Relaxed structures: P4/mbm Mo3B2(201) on Fm-3m CoO(100)

1 cell of Mo3B2(201) on 3 of CoO(100), with [010] along [01-1]; the film is strained by +2.9% and −0.9% in the plane and −0.4% along its normal. The learned potential PET-MAD placed the film on the substrate, for up to three pairs of terminations. DFT then relaxed up to 6 Å on each side of the interface, with the rest of the substrate held and the rest of the film rigid, and the same atoms of each slab alone.

The strained slab of P4/mbm Mo3B2(201) alone (24 B and 36 Mo atoms), relaxed in r2SCAN+rVV10:
60
Lattice="0 5.9572 0 -8.9471 0 0 0 0 25.6" pbc="T T F"
B -5.995 0.47 7.039
B -1.521 4.866 7.039
Mo -8.353 0.027 7.282
Mo -3.879 5.308 7.282
Mo -1.897 1.177 7.424
Mo -6.371 4.159 7.425
B -6.911 1.848 7.647
B -2.438 3.487 7.647
Mo -4.528 2.143 7.801
Mo -0.054 3.192 7.801
B -3.599 0.533 9.125
B -8.072 4.802 9.125
Mo -6.013 0.11 9.322
Mo -1.539 5.225 9.322
Mo -8.53 1.177 9.518
Mo -4.057 4.158 9.518
Mo -2.167 2.2 9.868
Mo -6.641 3.135 9.868
B -4.558 1.845 10.044
B -0.084 3.491 10.044
B -1.239 0.523 11.235
B -5.713 4.812 11.235
Mo -3.635 0.155 11.413
Mo -8.108 5.18 11.415
Mo -6.192 1.177 11.74
Mo -1.719 4.157 11.739
Mo -8.745 2.203 12.049
Mo -4.275 3.135 12.049
B -2.176 1.849 12.205
B -6.65 3.484 12.206
B -7.832 0.507 13.398
B -3.355 4.83 13.397
Mo -1.265 0.152 13.554
Mo -5.73 5.178 13.554
Mo -3.825 1.18 13.868
Mo -8.295 4.153 13.868
Mo -6.386 2.195 14.192
Mo -1.912 3.14 14.194
B -8.775 1.831 14.368
B -4.298 3.5 14.369
B -5.46 0.499 15.566
B -0.984 4.834 15.566
Mo -7.847 0.145 15.732
Mo -3.373 5.188 15.736
Mo -1.474 1.184 16.085
Mo -5.946 4.148 16.085
Mo -3.991 2.225 16.313
Mo -8.467 3.108 16.312
B -6.414 1.822 16.486
B -1.94 3.51 16.487
Mo -5.479 0.215 17.804
Mo -1.003 5.12 17.805
B -3.107 0.504 17.941
B -7.581 4.833 17.942
Mo -8.087 1.206 18.168
Mo -3.61 4.129 18.168
Mo -1.648 2.32 18.341
Mo -6.122 3.015 18.339
B -4.021 1.897 18.585
B -8.493 3.434 18.585
